Relaxed structures: Zr4AlC3

One point defect at a time was put into Zr4AlC3: C vacancy (site 2 of 2); C-on-Al antisite; Zr interstitial. The perfect cell has 48 atoms. Its lattice was held, and the atoms relaxed.

Zr4AlC3 (P63/mmc), relaxed in r2SCAN:
{"group": "P6_3/mmc", "cell": {"a": 3.34, "c": 25.309}, "sites": [["Al", "2d", "1/3", "2/3", 0.75], ["C", "2a", 0, 0, 0], ["C", "4f", "1/3", "2/3", 0.11], ["Zr", "4e", 0, 0, 0.1562], ["Zr", "4f", "1/3", "2/3", 0.5519]]}

Zr4AlC3 (P63/mmc), relaxed in PBEsol:
{"group": "P6_3/mmc", "cell": {"a": 3.312, "c": 25.119}, "sites": [["Al", "2d", "1/3", "2/3", 0.75], ["C", "2a", 0, 0, 0], ["C", "4f", "1/3", "2/3", 0.1097], ["Zr", "4e", 0, 0, 0.1559], ["Zr", "4f", "1/3", "2/3", 0.5519]]}

A neutral C vacancy (site 2 of 2) in Zr4AlC3 (P63/mmc), 48-atom cell, relaxed in r2SCAN:
{"group": "P31m", "cell": {"a": 5.785, "c": 25.309}, "sites": [["Al", "1a", 0, 0, 0.7502], ["Al", "2b", "1/3", "2/3", 0.7501], ["Al", "3c", 0, 0.6646, 0.2499], ["C", "1a", 0, 0, 0.1101], ["C", "2b", "1/3", "2/3", 0.1102], ["C", "2b", "1/3", "2/3", 0.3903], ["C", "3c", 0, 0.3333, 0.0001], ["C", "3c", 0, 0.3345, 0.4993], ["C", "3c", 0, 0.6658, 0.6099], ["C", "3c", 0, 0.6667, 0.8901], ["Zr", "1a", 0, 0, 0.5518], ["Zr", "1a", 0, 0, 0.9482], ["Zr", "2b", "1/3", "2/3", 0.5533], ["Zr", "2b", "1/3", "2/3", 0.9482], ["Zr", "3c", 0, 0.3325, 0.6566], ["Zr", "3c", 0, 0.333, 0.1562], ["Zr", "3c", 0, 0.3333, 0.844], ["Zr", "3c", 0, 0.3442, 0.3413], ["Zr", "3c", 0, 0.6519, 0.449], ["Zr", "3c", 0, 0.6666, 0.0519]]}

A neutral C vacancy (site 2 of 2) in Zr4AlC3 (P63/mmc), 48-atom cell, relaxed in PBEsol:
{"group": "P31m", "cell": {"a": 5.737, "c": 25.119}, "sites": [["Al", "1a", 0, 0, 0.7502], ["Al", "2b", "1/3", "2/3", 0.7502], ["Al", "3c", 0, 0.6644, 0.25], ["C", "1a", 0, 0, 0.1098], ["C", "2b", "1/3", "2/3", 0.1099], ["C", "2b", "1/3", "2/3", 0.3905], ["C", "3c", 0, 0.3333, 0.0002], ["C", "3c", 0, 0.3345, 0.4993], ["C", "3c", 0, 0.6658, 0.6096], ["C", "3c", 0, 0.6667, 0.8905], ["Zr", "1a", 0, 0, 0.5518], ["Zr", "1a", 0, 0, 0.9483], ["Zr", "2b", "1/3", "2/3", 0.5531], ["Zr", "2b", "1/3", "2/3", 0.9483], ["Zr", "3c", 0, 0.3325, 0.6562], ["Zr", "3c", 0, 0.3331, 0.156], ["Zr", "3c", 0, 0.3333, 0.8443], ["Zr", "3c", 0, 0.3424, 0.3417], ["Zr", "3c", 0, 0.6528, 0.4489], ["Zr", "3c", 0, 0.6666, 0.052]]}

A neutral C-on-Al antisite in Zr4AlC3 (P63/mmc), 48-atom cell, relaxed in r2SCAN:
{"group": "Amm2", "cell": {"a": 25.309, "b": 10.02, "c": 5.785}, "sites": [["Al", "2b", 0.5, 0, 0.3238], ["Al", "4d", 0, 0.1977, 0.4726], ["Al", "4e", 0.5, 0.1667, 0.824], ["C", "2a", 0, 0, 0.4472], ["C", "4c", 0.1366, 0, 0.3287], ["C", "4c", 0.2465, 0, 0.6571], ["C", "4c", 0.3577, 0, 0.9906], ["C", "8f", 0.1356, 0.1677, 0.8222], ["C", "8f", 0.2469, 0.1665, 0.1575], ["C", "8f", 0.3577, 0.1667, 0.4907], ["Zr", "4c", 0.0841, 0, 0.641], ["Zr", "4c", 0.194, 0, 0.9879], ["Zr", "4c", 0.299, 0, 0.3236], ["Zr", "4c", 0.4041, 0, 0.6574], ["Zr", "8f", 0.0914, 0.1665, 0.1606], ["Zr", "8f", 0.1946, 0.1667, 0.4921], ["Zr", "8f", 0.2991, 0.1668, 0.8243], ["Zr", "8f", 0.4042, 0.1666, 0.1575]]}

A neutral C-on-Al antisite in Zr4AlC3 (P63/mmc), 48-atom cell, relaxed in PBEsol:
{"group": "Amm2", "cell": {"a": 25.119, "b": 9.937, "c": 5.737}, "sites": [["Al", "2b", 0.5, 0, 0.3244], ["Al", "4d", 0, 0.1986, 0.472], ["Al", "4e", 0.5, 0.1668, 0.8245], ["C", "2a", 0, 0, 0.4242], ["C", "4c", 0.1366, 0, 0.3298], ["C", "4c", 0.246, 0, 0.6574], ["C", "4c", 0.3569, 0, 0.9912], ["C", "8f", 0.1351, 0.1673, 0.8223], ["C", "8f", 0.2462, 0.1665, 0.1581], ["C", "8f", 0.3569, 0.1667, 0.4911], ["Zr", "4c", 0.084, 0, 0.6433], ["Zr", "4c", 0.1934, 0, 0.9885], ["Zr", "4c", 0.2984, 0, 0.3242], ["Zr", "4c", 0.4035, 0, 0.6578], ["Zr", "8f", 0.0905, 0.165, 0.1613], ["Zr", "8f", 0.1939, 0.1669, 0.4925], ["Zr", "8f", 0.2985, 0.1667, 0.8246], ["Zr", "8f", 0.4035, 0.1667, 0.1579]]}

A neutral Zr interstitial in Zr4AlC3 (P63/mmc), 48-atom cell, relaxed in r2SCAN:
{"group": "Amm2", "cell": {"a": 25.309, "b": 10.02, "c": 5.785}, "sites": [["Al", "2a", 0, 0, 0.6773], ["Al", "2b", 0.5, 0, 0.6877], ["Al", "4d", 0, 0.1671, 0.1773], ["Al", "4e", 0.5, 0.2271, 0.5011], ["C", "4c", 0.137, 0, 0.0107], ["C", "4c", 0.2458, 0, 0.3438], ["C", "4c", 0.3544, 0, 0.6802], ["C", "8f", 0.137, 0.1667, 0.5105], ["C", "8f", 0.2458, 0.1666, 0.844], ["C", "8f", 0.3543, 0.1677, 0.176], ["Zr", "2b", 0.5, 0, 0.1606], ["Zr", "4c", 0.091, 0, 0.344], ["Zr", "4c", 0.1946, 0, 0.6772], ["Zr", "4c", 0.2974, 0, 0.0112], ["Zr", "4c", 0.3989, 0, 0.3475], ["Zr", "8f", 0.091, 0.1666, 0.8439], ["Zr", "8f", 0.1944, 0.1668, 0.1773], ["Zr", "8f", 0.2977, 0.1675, 0.5102], ["Zr", "8f", 0.4018, 0.1644, 0.8434]]}

A neutral Zr interstitial in Zr4AlC3 (P63/mmc), 48-atom cell, relaxed in PBEsol:
{"group": "Amm2", "cell": {"a": 25.119, "b": 9.937, "c": 5.737}, "sites": [["Al", "2a", 0, 0, 0.6771], ["Al", "2b", 0.5, 0, 0.6886], ["Al", "4d", 0, 0.1668, 0.1776], ["Al", "4e", 0.5, 0.2278, 0.4986], ["C", "4c", 0.1373, 0, 0.0107], ["C", "4c", 0.2459, 0, 0.344], ["C", "4c", 0.3541, 0, 0.6804], ["C", "8f", 0.1373, 0.1667, 0.5105], ["C", "8f", 0.2458, 0.1666, 0.844], ["C", "8f", 0.3541, 0.1678, 0.176], ["Zr", "2b", 0.5, 0, 0.162], ["Zr", "4c", 0.0913, 0, 0.344], ["Zr", "4c", 0.1946, 0, 0.6773], ["Zr", "4c", 0.2974, 0, 0.0113], ["Zr", "4c", 0.3989, 0, 0.3479], ["Zr", "8f", 0.0913, 0.1666, 0.8439], ["Zr", "8f", 0.1945, 0.1667, 0.1773], ["Zr", "8f", 0.2977, 0.1674, 0.5102], ["Zr", "8f", 0.4015, 0.1644, 0.8435]]}
